Relaxed crystal structures

LiB3O5 (P1), relaxed in HSE06:
{"group": "P1", "cell": {"a": 5.445, "b": 4.306, "c": 4.132, "alpha": 62.05, "beta": 58.46, "gamma": 72.14}, "sites": [["B", "1a", 0, 0, 0], ["B", "1a", 0.1825, 0.589, 0.5484], ["B", "1a", 0.7094, 0.468, 0.252], ["Li", "1a", 0.4058, 0.181, 0.1218], ["O", "1a", 0.1892, 0.8687, 0.1849], ["O", "1a", 0.4621, 0.5675, 0.5429], ["O", "1a", 0.7246, 0.153, 0.2416], ["O", "1a", 0.9383, 0.689, 0.9541], ["O", "1a", 0.1176, 0.27, 0.6014]]}

Li2BeB2O5 (C2), relaxed in HSE06:
{"group": "C2", "cell": {"a": 8.401, "b": 3.899, "c": 5.974, "beta": 133.95}, "sites": [["Li", "4c", 0.0963, 0, 0.792], ["Be", "2a", 0, 0.5299, 0], ["B", "4c", 0.1992, 0.486, 0.597], ["O", "2b", 0, 0.6551, 0.5], ["O", "4c", 0.1385, 0.2755, 0.3307], ["O", "4c", 0.1997, 0.781, 0.1396]]}

LiBO2 (C222), relaxed in HSE06:
{"group": "C222", "cell": {"a": 10.027, "b": 4.207, "c": 3.979}, "sites": [["B", "2a", 0, 0, 0], ["B", "4f", 0.1674, 0, 0.5], ["Li", "2c", 0.5, 0, 0.5], ["Li", "4e", 0.3216, 0, 0], ["O", "8l", 0.0885, 0.1766, 0.234], ["O", "4k", 0.25, 0.25, 0.6588]]}
